Relaxed structures: amorphous SiO2/HfO2 with an oxide layer of 50% B and 50% Be

Each slab has the added oxide between SiO2 below and HfO2 above. Learned potentials melted, quenched and relaxed it. DFT then relaxed only its middle, for up to 12 steps.

A slab (B4Be4Hf24O106Si24), relaxed in r2SCAN:
162
Lattice="10.5 0 0 0 10.5 0 0 0 28" pbc="T T F"
O 7.506 3.908 5.074
O 5.923 6.235 5.263
O 10.264 2.8 5.351
Si 6.281 4.722 5.835
Si 8.931 3.667 5.86
O 4.933 3.802 5.907
O 3.517 6.931 5.892
O 5.306 8.948 5.905
O 1.143 0.468 5.981
O 2.437 2.69 5.987
Si 5.055 7.336 6.129
O 4.754 1.205 6.199
O 9.44 5.187 6.17
Si 0.943 2.064 6.266
O 1.452 8.335 6.387
Si 3.985 2.627 6.536
O 1.377 5.684 6.712
Si 2.263 7.018 6.895
Si 4.836 10.209 6.864
Si 1.723 9.815 6.966
O 8.547 2.899 7.242
O 6.855 5.044 7.324
O 3.308 9.922 7.291
Si 10.419 5.594 7.391
O 5.298 7.05 7.716
O 0.447 2.175 7.836
O 3.798 2.827 8.14
O 10.167 6.987 8.167
O 5.816 10.239 8.169
Si 6.586 6.3 8.308
Si 9.658 3 8.421
O 7.691 7.498 8.373
O 1.031 9.946 8.388
O 2.628 7.058 8.476
O 10.247 4.505 8.573
Si 9.051 7.544 9.214
O 9.46 9.036 9.634
Si 5.916 0.312 9.689
O 7.127 1.384 9.668
Si 3.73 2.441 9.69
O 6.441 5.722 9.816
Si 0.531 9.409 9.802
O 9.229 2.656 9.93
O 4.532 1.103 9.974
Si 2.557 7.188 10.066
O 2.249 2.211 10.339
O 1.275 8.094 10.367
O 4.264 3.739 10.517
O 2.367 5.682 10.62
O 8.732 6.731 10.604
Si 8.083 1.929 10.833
O 3.873 7.776 10.834
O 0.707 0.009 10.933
O 6.191 9.805 10.859
Si 7.264 6.265 11.113
Si 3.367 4.719 11.425
O 8.836 0.809 11.743
O 6.352 7.523 11.7
Si 2.076 2.239 11.948
O 7.21 2.8 11.875
Si 4.751 7.271 12.104
Be 6.776 9.162 12.059
Si 10.354 0.525 12.195
O 4.444 5.618 12.252
O 2.366 3.827 12.38
O 7.267 5.304 12.351
O 0.599 1.937 12.502
O 3.148 1.321 12.75
Si 7.389 3.868 13.094
O 7.41 9.481 13.355
O 10.369 9.922 13.395
O 1.994 8.043 13.504
O 4.579 7.609 13.631
O 8.815 3.8 13.726
O 2.574 5.756 14.123
Be 4.142 6.175 14.088
O 6.175 3.73 14.198
Be 2.093 4.167 14.209
B 1.798 6.896 14.195
Si 3.146 1.503 14.393
O 3.041 3.056 14.717
Be 9.613 4.518 14.734
Hf 8.655 10.153 14.653
O 1.723 0.747 14.896
O 9.384 1.438 14.918
O 0.653 4.054 14.9
Hf 1.238 9.203 14.97
O 4.276 0.753 15.241
O 0.869 7.02 15.198
B 5.534 4.263 15.271
O 4.835 5.441 15.276
O 9.131 5.602 15.733
O 10.025 9.262 15.997
Hf 0.32 2.065 16.072
O 7.735 10.119 16.44
O 5.548 3.732 16.574
Hf 0.83 5.484 16.632
O 2.411 9.219 16.669
B 6.606 0.205 16.916
O 6.551 1.586 16.891
O 10.005 3.61 17.049
Hf 3.578 0.323 17.122
B 5.528 2.461 17.142
O 2.453 4.28 17.101
O 5.585 9.853 17.265
O 1.982 1.579 17.416
O 2.412 6.71 17.367
Hf 4.269 5.779 17.459
Hf 8.367 5.887 17.525
O 6.263 6.476 17.489
O 9.753 1.153 17.705
O 4.468 2.103 17.914
Hf 9.327 9.606 18.004
O 10.281 6.152 18.089
O 8.221 7.842 18.066
Hf 2.648 3.111 18.643
O 4.351 7.52 18.632
Hf 2.418 8.326 18.624
Hf 6.241 8.296 18.568
Hf 9.435 2.859 18.818
O 7.997 4.352 18.81
O 0.634 9.354 18.903
O 3.673 9.957 18.931
O 4.108 4.597 19.002
O 7.595 10 19.021
O 0.735 3.496 19.218
O 2.416 1.107 20.605
O 5.917 1.111 20.605
O 9.417 1.106 20.607
O 2.415 6.354 20.589
O 5.912 6.358 20.589
O 9.418 6.355 20.593
O 2.416 3.825 20.79
O 5.917 3.829 20.792
O 9.42 3.825 20.788
O 2.415 9.08 20.797
O 5.917 9.083 20.8
O 9.415 9.079 20.796
Hf 0.668 4.942 21.071
Hf 4.166 4.941 21.071
Hf 7.669 4.941 21.069
Hf 0.666 10.194 21.088
Hf 4.166 10.194 21.087
Hf 7.667 10.195 21.09
Hf 2.416 2.357 22.188
Hf 5.918 2.359 22.187
Hf 9.418 2.359 22.187
Hf 2.415 7.6 22.178
Hf 5.915 7.601 22.178
Hf 9.415 7.603 22.18
O 0.669 6.305 22.548
O 4.164 6.304 22.546
O 7.664 6.307 22.542
O 0.669 1.06 22.564
O 4.167 1.059 22.563
O 7.667 1.062 22.564
O 0.666 3.504 22.606
O 4.165 3.502 22.604
O 7.67 3.504 22.602
O 0.664 8.747 22.61
O 4.164 8.745 22.608
O 7.666 8.747 22.611

A slab (B4Be4Hf24O106Si24), relaxed in r2SCAN:
162
Lattice="10.5 0 0 0 10.5 0 0 0 28" pbc="T T F"
O 0.204 5.249 5.125
O 2.096 7.242 5.259
O 9.776 2.42 5.38
O 7.091 1.838 5.526
O 10 7.893 5.481
O 7.37 8.236 5.464
O 4.869 7.239 5.595
O 8.949 10.359 5.59
Si 0.604 6.722 5.746
Si 8.625 1.405 6.012
Si 10.411 3.842 5.962
O 4.255 3.054 6.131
Si 3.409 7.758 6.103
Si 8.78 8.806 6.062
O 3.461 9.398 6.128
Si 6.324 7.329 6.316
Si 5.748 2.313 6.413
O 1.421 3.504 6.545
O 7.015 5.874 6.506
O 5.224 0.851 6.935
O 9.135 4.276 6.875
O 2.651 1.291 7.122
Si 2.862 2.906 7.052
Si 3.783 0.12 7.159
O 6.499 3.457 7.285
Si 7.624 4.631 7.33
O 0.657 6.54 7.363
O 3.221 7.095 7.582
O 8.755 1.414 7.655
O 8.639 8.682 7.711
O 6.136 8.044 7.78
Si 1.826 6.92 8.405
O 3.176 3.6 8.511
O 3.758 9.966 8.62
Si 7.291 8.768 8.67
O 7.843 4.937 8.893
O 7.026 10.352 8.918
Si 8.188 0.992 9.098
O 1.663 8.351 9.166
O 1.945 5.772 9.498
O 7.556 2.326 9.744
Si 2.572 9.606 9.691
Si 2.406 4.246 9.765
O 1.542 0.329 9.97
O 9.377 0.389 9.991
O 1.044 3.412 10.005
Si 7.888 3.863 10.129
O 7.561 7.996 10.074
O 9.365 3.985 10.697
Si 0.21 0.261 10.91
B 0.176 3.875 10.97
O 3.389 4.343 11.043
O 3.345 9.324 11.083
O 6.805 4.16 11.3
O 4.14 6.873 11.45
Si 7.186 7.975 11.646
O 0.232 9.425 11.759
O 0.176 1.55 11.942
O 5.846 8.86 11.86
Si 4.277 8.396 11.981
O 0.675 4.296 12.153
Si 3.662 5.486 12.156
Be 10.028 8.18 12.154
O 6.93 6.523 12.264
O 0.048 6.842 12.471
Si 6.491 5.027 12.608
O 8.431 8.508 12.56
O 4.931 4.959 13.031
Si 0.819 5.609 13.095
O 2.449 5.818 13.143
O 8.899 3.131 13.228
Si 9.772 1.754 13.254
O 8.665 0.598 13.382
O 3.929 8.537 13.565
O 7.208 4.557 14.002
B 8.099 3.556 14.223
Hf 8.354 9.49 14.409
O 0.352 5.26 14.577
O 0.106 1.762 14.658
O 4.414 0.801 14.87
O 6.559 9.19 15.052
Hf 4.645 9.412 15.13
B 4.121 2.029 15.381
O 9.377 8.143 15.446
O 8.18 3.019 15.508
O 2.872 2.467 15.596
O 5.216 2.856 15.811
Be 0.177 4.945 15.964
O 8.612 0.253 16.2
Be 4.833 4.253 16.323
Hf 9.826 1.941 16.4
Si 10.131 7.616 16.762
O 0.569 3.712 16.865
O 9.819 5.953 16.888
O 1.095 8.233 16.911
O 3.967 8.717 16.9
Hf 6.906 2.763 17.25
O 3.6 4.43 17.194
O 6.158 4.763 17.183
O 6.26 0.835 17.431
O 6.613 7.947 17.533
O 0.606 0.788 17.592
O 3.26 0.882 17.567
Hf 2.393 2.786 17.556
Hf 2.287 9.635 17.805
Hf 7.655 9.786 17.792
Hf 7.606 6.272 17.9
O 8.757 3.17 17.953
O 9.167 8.028 18.074
B 10.467 0.127 18.698
O 9.127 0.126 18.8
Hf 10.284 4.49 18.866
Hf 4.885 7.989 18.853
Hf 4.789 0.969 18.961
Hf 4.665 4.685 18.965
O 3.732 6.422 18.968
O 3.733 2.781 19.115
O 6.191 2.78 19.164
O 1.087 3.034 19.272
O 0.719 6.234 19.345
O 6.204 6.183 19.346
O 3.649 9.582 19.286
O 0.873 9.784 19.317
O 8.777 5.956 19.399
O 6.265 9.748 19.352
Be 9.916 7.169 19.546
O 5.021 0.953 21.003
O 10.272 0.954 21.002
O 5.021 4.453 21.005
O 10.271 4.452 20.999
O 5.021 7.952 21.001
O 10.27 7.959 21.001
O 2.3 0.957 21.196
O 7.55 0.951 21.201
O 7.547 4.45 21.198
O 2.299 4.456 21.198
O 2.299 7.958 21.193
O 7.549 7.954 21.199
Hf 1.185 2.706 21.484
Hf 6.434 2.7 21.488
Hf 1.185 6.208 21.482
Hf 6.435 6.202 21.486
Hf 1.182 9.708 21.482
Hf 6.434 9.703 21.487
Hf 3.768 0.954 22.588
Hf 9.022 0.952 22.59
Hf 3.771 4.455 22.589
Hf 9.022 4.452 22.585
Hf 3.768 7.956 22.585
Hf 9.021 7.955 22.587
O 2.623 2.707 23.013
O 5.065 2.703 22.961
O 7.875 2.703 23.015
O 10.316 2.706 22.958
O 2.625 6.208 23.008
O 5.067 6.207 22.961
O 7.877 6.202 23.01
O 10.317 6.207 22.955
O 2.618 9.707 23.012
O 5.059 9.703 22.955
O 7.87 9.703 23.02
O 10.313 9.708 22.957

A slab (B4Be4Hf24O106Si24), relaxed in r2SCAN:
162
Lattice="10.5 0 0 0 10.5 0 0 0 28" pbc="T T F"
O 7.592 0.254 5.172
O 5.003 0.852 5.163
O 8.409 8.034 5.178
O 2.281 0.068 5.449
O 10.147 10.115 5.398
O 7.334 5.437 5.55
O 4.732 4.597 5.612
O 6.743 2.852 5.718
Si 8.635 9.6 5.7
Si 6.46 1.243 5.833
O 3.147 2.494 5.916
O 2.041 4.934 5.886
Si 3.574 0.929 5.961
O 9.927 5.965 5.983
Si 8.407 6.592 6.008
Si 6.264 4.363 6.168
Si 3.355 4.049 6.301
Si 0.918 10.482 6.347
Si 0.693 5.272 6.754
O 0.814 1.424 7.069
O 8.428 9.501 7.309
O 3.861 0.274 7.437
O 6.341 0.931 7.425
O 0.218 3.897 7.418
O 7.872 6.981 7.5
O 5.873 8.886 7.616
O 0.94 9.397 7.551
O 6.105 4.55 7.799
O 3.555 4.084 7.926
O 1.153 6.205 7.981
Si 7.405 8.448 8.005
Si 5.293 10.36 8.078
Si 0.314 2.493 8.16
O 9.287 2.164 8.553
Si 4.897 4.13 8.84
Si 0.379 9.439 9.076
O 9.598 10.349 9.427
O 1.267 2.571 9.489
Si 1.012 6.634 9.496
O 0.067 7.939 9.56
O 7.586 8.467 9.618
O 5.125 10.441 9.645
O 4.684 5.466 9.728
O 5.375 2.94 9.817
Si 8.972 1.276 9.897
O 1.647 9.988 9.932
O 2.472 6.96 10.061
O 4.814 8.059 10.279
O 0.286 5.487 10.373
O 7.474 1.456 10.452
Si 4.017 6.696 10.479
Si 4.964 9.553 10.997
Si 0.956 2.324 11.057
Si 6.156 2.25 11.127
O 9.987 1.664 11.151
Si 7.63 8.44 11.236
Si 2.019 10.128 11.477
O 5.043 1.171 11.716
O 2.159 1.307 11.661
O 9.044 9.096 11.734
O 7.596 6.92 11.821
O 6.372 9.32 11.8
O 3.498 9.609 11.804
Si 0.358 5.097 11.934
Be 3.721 1.888 11.953
O 0.949 3.59 12.034
O 4.001 6.339 12.053
O 3.656 3.37 12.206
O 6.584 3.236 12.315
O 0.808 9.65 12.438
O 9.389 5.062 12.571
O 1.365 6.099 12.703
B 9.908 9.497 12.685
Si 8.27 6.141 13.083
Si 2.912 6.25 13.197
B 3.337 3.55 13.479
Be 6.451 3.919 13.681
O 3.247 4.881 14.046
O 7.211 5.307 13.985
O 9.043 7.196 14.003
O 9.546 9.823 13.952
O 3.02 7.508 14.168
O 3.084 2.621 14.416
Be 0.314 10.298 14.751
O 5.802 3.754 15.158
O 7.832 2.109 15.278
Hf 9.666 2.725 15.444
O 0.329 1.072 15.524
O 0.815 9.025 15.459
Hf 9.377 8.242 15.625
O 0.887 4.015 15.678
Hf 2.287 7.713 15.943
Hf 2.877 3.923 15.998
O 9.015 4.645 16.227
Hf 7.036 5.03 16.235
O 5.332 0.161 16.537
Hf 6.107 1.974 16.456
O 7.851 7.163 16.515
O 3.059 5.933 16.661
O 0.186 6.94 16.759
O 8.852 9.795 16.762
O 4.158 2.72 17.027
O 3.272 8.911 16.983
O 5.875 6.403 17.331
B 6.734 7.47 17.291
O 9.844 2.446 17.366
Be 7.552 10.052 17.539
O 6.968 3.557 17.635
Hf 0.166 4.784 17.572
Hf 0.169 0.352 17.672
O 6.597 8.74 17.833
O 7.251 1.022 17.98
O 1.949 3.919 17.981
B 0.632 7.527 18.033
Hf 4.68 9.64 18.147
O 1.86 1.1 18.183
O 0.459 8.807 18.282
O 1.314 6.52 18.67
Hf 3.196 2.429 18.807
Hf 8.384 2.523 18.834
Hf 3.43 6.076 18.785
O 9.581 4.27 19.146
O 4.447 0.843 19.198
O 4.334 7.779 19.193
O 9.62 0.895 19.257
O 4.234 4.347 19.265
O 3.103 2.574 20.899
O 8.352 2.578 20.91
O 3.1 6.078 20.903
O 8.348 6.08 20.916
O 3.099 9.569 20.899
O 8.346 9.573 20.912
O 0.379 2.575 21.104
O 5.632 2.574 21.1
O 0.376 6.075 21.104
O 5.63 6.074 21.097
O 0.375 9.571 21.108
O 5.628 9.571 21.105
Hf 4.518 0.822 21.382
Hf 9.767 0.823 21.394
Hf 4.516 4.323 21.382
Hf 9.764 4.324 21.396
Hf 4.513 7.822 21.385
Hf 9.76 7.823 21.398
Hf 1.857 2.571 22.487
Hf 7.101 2.572 22.494
Hf 1.851 6.072 22.49
Hf 7.096 6.073 22.497
Hf 1.855 9.569 22.489
Hf 7.1 9.571 22.497
O 0.71 0.823 22.916
O 3.15 0.82 22.853
O 5.954 0.824 22.916
O 8.396 0.825 22.865
O 0.709 4.325 22.918
O 3.15 4.319 22.856
O 5.953 4.325 22.913
O 8.396 4.32 22.871
O 0.707 7.82 22.92
O 3.15 7.825 22.863
O 5.953 7.819 22.916
O 8.396 7.827 22.876

A slab (B4Be4Hf24O106Si24), relaxed in r2SCAN:
162
Lattice="10.5 0 0 0 10.5 0 0 0 28" pbc="T T F"
O 1.678 7.81 5.164
O 2.26 10.498 5.396
O 1.025 2.388 5.606
O 9.948 6.637 5.629
O 1.518 5.007 5.662
O 4.038 8.484 5.816
O 7.526 5.428 5.935
Si 1.042 6.544 5.945
Si 2.509 8.99 5.922
Si 2.102 1.363 6.272
O 3.497 2.172 6.262
O 5.747 3.474 6.336
O 5.216 6.1 6.296
O 5.687 0.768 6.422
Si 0.705 3.779 6.381
O 9.637 4.157 6.355
Si 9.001 5.64 6.483
Si 6.244 4.941 6.782
Si 4.938 7.596 6.824
Si 4.978 2.168 6.876
O 6.199 8.6 7.096
O 1.365 6.654 7.544
O 2.074 9.091 7.474
Si 6.011 10.142 7.563
O 1.629 1.094 7.82
O 0.963 3.523 7.983
O 8.922 6.267 7.975
O 7.383 0.137 8.231
O 4.189 7.248 8.192
O 9.574 1.588 8.28
O 6.573 4.87 8.389
O 4.911 2.234 8.519
Si 1.471 7.997 8.47
Si 0.591 2.062 8.624
O 4.709 10.22 8.589
O 10.448 8.305 8.897
Si 8.236 1.189 9.099
Si 9.358 7.125 9.267
O 7.6 2.718 9.51
Si 4.612 1.006 9.557
Si 3.849 6.992 9.722
Si 6.731 4.083 9.801
O 7.931 7.713 9.8
O 2.428 7.812 9.806
O 3.11 1.085 10.078
O 0.803 2.13 10.232
O 3.508 5.467 10.154
O 10.095 6.235 10.404
O 5.358 3.629 10.546
O 5.24 7.37 10.507
O 8.453 0.476 10.555
O 5.598 0.829 10.782
O 7.156 5.399 10.754
Si 6.817 7.019 10.786
Si 2.169 1.901 11.063
Si 4.076 4.362 11.188
O 2.915 3.268 11.537
Si 10.232 5.968 12.01
Be 5.562 0.242 12.129
Si 8.401 0.436 12.17
O 9.798 4.383 12.171
O 7.097 7.876 12.161
O 1.905 0.899 12.315
O 4.633 5.042 12.536
B 8.419 8.134 12.498
O 8.896 9.434 12.622
O 9.246 1.71 12.692
O 1.129 6.238 12.71
O 9.211 7.055 12.714
O 4.277 10.131 12.844
O 6.89 0.508 12.95
Si 9.772 3.17 13.24
Si 2.876 0.323 13.447
Be 3.893 8.716 13.508
O 4.46 7.405 13.746
O 0.73 2.904 13.898
Si 4.349 5.838 13.906
O 2.435 9.283 14.004
Be 1.418 6.214 14.219
O 8.665 3.634 14.354
O 2.88 5.35 14.397
Be 6.641 0.661 14.493
O 3.114 1.399 14.587
O 5.417 5.28 15.032
B 1.436 8.875 14.994
Hf 2.055 3.641 15.171
O 0.56 5.157 15.219
O 1.316 7.543 15.253
O 5.506 0.228 15.408
O 7.756 1.21 15.456
O 0.795 9.911 15.564
O 4.265 3.298 15.785
B 5.3 4.181 15.807
Hf 8.229 3.026 16.092
Hf 4.085 1.197 16.512
O 2.108 2.255 16.725
O 6.355 3.889 16.701
O 9.986 2.342 16.77
Hf 0.618 5.922 17.028
O 6.392 8.711 17.033
Hf 0.755 0.677 17.142
O 2.235 4.803 17.057
Hf 7.245 10.477 17.084
O 9.333 10.162 17.244
O 2.739 10.269 17.206
O 9.185 4.805 17.293
O 5.899 1.258 17.668
O 8.773 6.97 18.063
O 0.895 7.663 18.058
B 8.455 5.654 18.168
O 3.952 7.383 18.292
O 7.903 2.498 18.393
O 3.989 2.147 18.451
Hf 5.842 3.095 18.631
Hf 2.528 3.472 18.572
Hf 2.592 8.785 18.568
Hf 9.583 8.759 18.618
Hf 9.781 3.171 18.714
Hf 5.636 8.249 18.735
O 0.886 2.072 18.927
O 0.636 4.763 19.033
O 0.754 9.961 19.037
O 4.323 4.509 19.122
O 7.649 5.077 19.087
O 4.395 9.75 19.145
O 7.69 9.676 19.097
O 2.509 3.494 20.741
O 6.011 3.494 20.743
O 9.511 3.495 20.745
O 2.51 8.744 20.73
O 6.008 8.746 20.731
O 9.511 8.749 20.729
O 2.51 0.77 20.925
O 6.01 0.77 20.928
O 9.51 0.775 20.926
O 2.51 6.018 20.936
O 6.011 6.018 20.934
O 9.511 6.021 20.925
Hf 0.759 4.903 21.225
Hf 4.26 4.904 21.226
Hf 7.761 4.903 21.227
Hf 0.759 10.155 21.212
Hf 4.259 10.154 21.211
Hf 7.76 10.157 21.211
Hf 2.51 2.236 22.321
Hf 6.01 2.236 22.323
Hf 9.51 2.237 22.325
Hf 2.51 7.492 22.317
Hf 6.011 7.493 22.317
Hf 9.511 7.491 22.312
O 0.76 1.087 22.743
O 4.258 1.087 22.741
O 7.76 1.087 22.745
O 0.761 3.53 22.697
O 4.259 3.529 22.696
O 7.759 3.529 22.699
O 0.755 6.342 22.747
O 4.261 6.343 22.75
O 7.764 6.343 22.747
O 0.759 8.782 22.683
O 4.258 8.783 22.684
O 7.757 8.782 22.68

A slab (B4Be4Hf24O106Si24), relaxed in r2SCAN:
162
Lattice="10.5 0 0 0 10.5 0 0 0 28" pbc="T T F"
O 0.426 2.668 5.126
O 3.056 2.138 5.248
O 5.72 2.302 5.191
O 8.345 2.953 5.278
O 6.562 4.777 5.757
Si 6.883 3.196 5.886
Si 4.426 1.811 6.039
Si 9.728 3.36 5.986
Si 1.737 2.535 6.082
O 10.031 4.957 6.112
O 4.343 6.039 6.081
O 3.531 8.483 6.159
O 1.696 6.511 6.26
O 4.562 0.267 6.415
Si 3.181 6.99 6.661
Si 5.746 5.693 6.806
O 1.871 3.975 6.85
Si 0.891 5.282 6.952
O 1.403 1.349 7.158
O 6.633 6.939 7.294
Si 4.098 9.515 7.282
O 4.299 2.592 7.462
O 6.863 2.815 7.481
O 9.836 2.84 7.541
O 9.449 0.381 8.016
Si 0.095 1.511 8.113
O 5.412 4.876 8.167
O 5.341 8.984 8.171
Si 5.512 3.273 8.281
O 3.284 7.019 8.296
O 7.892 8.933 8.343
O 2.936 9.624 8.434
O 0.522 5.616 8.49
Si 6.588 8.017 8.498
Si 8.37 10.305 9.04
O 7.101 0.763 9.296
Si 2.846 8.239 9.355
O 0.467 1.503 9.716
O 5.434 2.737 9.78
Si 0.439 6.485 9.827
O 1.305 7.859 9.754
O 6.741 7.243 9.932
O 9.4 6.895 10.187
Si 6.191 1.455 10.438
O 9.128 10.245 10.492
O 7.846 4.863 10.735
O 3.762 8.411 10.677
Si 7.945 6.504 10.753
O 1.027 5.407 10.854
Si 10.356 0.691 10.994
O 5.237 0.378 11.088
O 7.16 2.273 11.499
O 0.864 10.204 11.775
Si 7.349 3.83 11.87
O 9.905 1.804 12.104
Hf 4.615 9.343 12.224
O 7.779 6.92 12.326
Si 1.466 5.209 12.372
O 2.189 3.738 12.509
O 6.045 4.525 12.521
O 2.558 6.367 12.678
O 6.769 9.097 12.774
O 8.438 3.675 13.125
O 3.838 2.204 13.225
B 7.323 7.893 13.155
O 3.022 9.967 13.168
O 0.222 5.403 13.325
Si 1.443 10.014 13.275
Si 9.251 2.227 13.5
B 2.807 3.051 13.498
O 4.623 7.691 13.547
O 5.505 0.569 13.784
B 5.003 1.826 13.856
Si 3.555 6.571 13.924
Be 9.577 4.786 14.046
Si 5.629 4.422 14.072
O 0.883 8.7 14.133
O 4.171 5.077 14.249
O 0.783 0.602 14.307
O 8.477 1.029 14.265
O 5.718 2.845 14.491
O 10.165 3.166 14.534
O 7.513 7.838 14.524
Hf 7.124 10.068 14.69
O 2.353 3.122 14.814
O 6.543 5.289 15.086
Be 1.33 7.582 15.144
O 9.087 5.631 15.251
Be 7.733 6.438 15.31
O 2.619 6.738 15.287
Si 0.943 3.211 15.551
Hf 0.04 9.9 15.791
O 6.046 10.473 16.241
O 0.936 4.633 16.44
O 0.496 7.949 16.386
O 8.604 9.503 16.35
O 0.671 2.099 16.643
O 4.299 8.978 16.706
B 4.779 10.26 16.663
O 4.465 3.815 16.914
O 7.966 3.843 17.045
Hf 6.188 4.952 17.143
O 7.584 6.582 17.064
O 3.935 0.735 17.151
Hf 2.924 5.285 17.185
Hf 9.484 5.301 17.211
O 1.201 10.163 17.348
O 4.743 6.297 17.52
Be 2.608 0.181 17.973
Hf 8.138 8.348 18.148
O 2.421 6.882 18.257
O 9.738 6.882 18.382
Hf 4.353 8.046 18.418
Hf 0.924 8.296 18.39
Hf 4.267 2.439 18.455
O 9.374 1.357 18.628
O 6.088 1.599 18.569
Hf 0.584 2.253 18.634
Hf 7.789 2.527 18.586
O 9.857 3.986 18.834
O 2.726 4.117 18.806
O 6.249 8.808 18.78
O 2.475 1.49 18.861
O 6.263 4.185 18.981
O 9.692 9.303 18.955
O 2.786 9.353 18.952
O 0.938 2.904 20.578
O 4.441 2.904 20.575
O 7.948 2.902 20.579
O 0.938 8.155 20.568
O 4.439 8.156 20.569
O 7.943 8.151 20.57
O 0.938 0.182 20.762
O 4.442 0.182 20.764
O 7.941 0.179 20.76
O 0.936 5.429 20.77
O 4.438 5.428 20.772
O 7.941 5.428 20.771
Hf 2.688 9.568 21.049
Hf 9.689 9.562 21.048
Hf 2.686 4.315 21.061
Hf 6.189 4.316 21.062
Hf 9.688 4.311 21.065
Hf 6.19 9.565 21.052
Hf 0.938 1.647 22.158
Hf 7.942 1.644 22.158
Hf 4.441 1.651 22.157
Hf 0.937 6.903 22.154
Hf 4.436 6.904 22.155
Hf 7.939 6.901 22.157
O 2.691 2.942 22.532
O 6.188 2.942 22.532
O 9.69 2.939 22.54
O 2.685 8.195 22.521
O 6.185 8.197 22.527
O 9.689 8.194 22.526
O 2.689 0.5 22.577
O 6.194 0.5 22.58
O 9.688 0.495 22.578
O 2.686 5.754 22.585
O 6.188 5.756 22.584
O 9.687 5.752 22.588

A slab (B4Be4Hf24O106Si24), relaxed in r2SCAN:
162
Lattice="10.5 0 0 0 10.5 0 0 0 28" pbc="T T F"
O 8.34 2.939 5.09
O 9.342 5.638 5.329
O 2.795 9.296 5.52
O 4.373 0.968 5.678
O 0.444 3.66 5.688
O 0.24 7.899 5.654
Si 9.357 4.074 5.776
O 2.63 5.498 5.795
O 7.881 7.636 6.051
O 5.598 9.187 6.1
O 5.832 3.13 6.218
Si 9.432 7.019 6.197
Si 4.148 9.952 6.226
O 2.979 3.093 6.295
Si 1.805 4.212 6.42
O 5.072 6.774 6.388
Si 1.552 8.604 6.393
Si 4.413 2.364 6.527
Si 7.42 2.819 6.498
Si 6.339 7.835 6.665
Si 3.541 6.37 6.843
O 8.438 3.956 7.174
O 2.469 7.542 7.258
O 0.802 9.751 7.257
O 7.462 1.465 7.432
O 9.897 6.681 7.737
O 3.784 10.035 7.818
O 1.189 4.68 7.877
O 4.423 2.023 8.115
O 3.766 5.393 8.118
O 6.7 7.83 8.242
Si 0.62 0.262 8.496
O 9.77 1.144 8.482
O 1.883 1.278 8.496
Si 3.447 0.871 8.68
Si 0.252 5.694 8.738
Si 8.202 1.289 8.886
O 8.071 2.691 9.709
O 9.872 4.7 9.71
Si 4.164 5.59 9.675
O 5.76 5.805 9.684
O 0.949 6.749 9.679
Si 6.56 7.21 9.731
O 0.878 9.788 9.757
O 7.893 0.035 9.856
O 3.657 0.803 10.282
O 3.398 6.847 10.391
O 8.02 6.87 10.399
O 3.709 4.303 10.505
Si 8.987 3.692 10.572
O 5.702 8.162 10.709
Si 1.884 6.82 10.979
Si 0.904 9.62 11.359
Si 8.356 10.285 11.425
O 2.054 2.713 11.492
O 7.947 4.735 11.468
Si 2.891 1.314 11.627
B 8.268 6.189 11.551
O 9.749 2.887 11.753
Si 2.703 4.174 11.783
O 1.683 5.434 11.81
O 1.417 8.138 11.767
O 9.902 10.002 11.751
O 7.655 8.999 12.005
O 1.887 0.154 12.093
O 5.877 3.279 12.109
O 7.944 1.108 12.247
Si 6.067 8.739 12.186
O 5.414 10.151 12.466
O 8.656 6.577 12.746
O 3.92 1.655 12.822
Si 6.965 4.138 12.838
Si 8.985 2.114 13.009
Be 4.683 3.043 13.044
O 3.559 4.172 13.161
O 5.922 7.781 13.465
O 8.057 3.277 13.684
O 6.463 5.267 13.83
Hf 5.191 0.678 14.105
O 9.737 1.327 14.148
Hf 7.527 7.027 14.377
O 5.195 2.818 14.622
O 8.338 8.774 14.735
O 3.949 10.045 14.942
O 2.652 6.002 14.988
O 6.925 1.081 15.153
Hf 4.03 4.602 15.226
O 2.391 8.335 15.274
Hf 8.75 0.015 15.399
Be 6.575 2.606 15.421
B 2.893 9.561 15.653
B 2.607 7.092 15.767
O 5.177 5.816 16.349
O 7.75 6.328 16.319
O 10.395 10.241 16.425
O 6.942 3.612 16.523
O 3.233 3.601 16.644
Be 6.637 5.192 16.683
O 2.452 10.278 16.698
O 2.859 6.947 17.161
O 8.076 10.248 17.338
O 9.641 3.378 17.623
O 10.271 6.572 17.787
O 4.965 10.155 17.779
O 1.073 2.012 18.214
B 10.275 2.349 18.249
Be 10.254 4.938 18.174
Hf 4.865 6.643 18.246
Hf 8.186 6.803 18.338
Hf 10.067 10.062 18.282
O 6.578 5.283 18.384
O 6.441 7.946 18.428
Hf 2.64 3.355 18.513
Hf 7.596 3.375 18.464
Hf 3.138 10.187 18.495
O 1.214 4.822 18.715
Hf 1.562 6.923 18.716
O 1.192 8.934 18.728
Hf 6.651 10.204 18.672
O 6.667 1.703 18.772
O 9.424 1.486 18.99
O 3.578 1.593 19.104
O 8.946 5.029 19.139
O 3.84 5.091 19.087
O 3.748 8.254 19.127
O 8.984 8.558 19.098
O 2.485 3.269 20.715
O 7.737 3.268 20.706
O 2.487 6.768 20.717
O 7.738 6.768 20.706
O 2.485 10.27 20.716
O 7.736 10.27 20.706
O 5.011 3.264 20.911
O 10.264 3.265 20.906
O 5.012 6.763 20.909
O 10.265 6.766 20.904
O 5.011 10.264 20.911
O 10.263 10.264 20.907
Hf 3.898 1.515 21.203
Hf 9.15 1.515 21.191
Hf 3.898 5.014 21.202
Hf 9.15 5.015 21.19
Hf 3.9 8.514 21.201
Hf 9.151 8.514 21.19
Hf 1.233 3.264 22.299
Hf 6.487 3.263 22.293
Hf 1.233 6.764 22.298
Hf 6.487 6.763 22.292
Hf 1.234 10.263 22.299
Hf 6.487 10.263 22.293
O 0.087 1.514 22.719
O 2.528 1.518 22.675
O 5.341 1.513 22.724
O 7.78 1.517 22.663
O 0.086 5.015 22.72
O 2.528 5.014 22.674
O 5.34 5.014 22.724
O 7.78 5.016 22.661
O 0.086 8.513 22.721
O 2.528 8.517 22.672
O 5.34 8.513 22.724
O 7.779 8.516 22.66
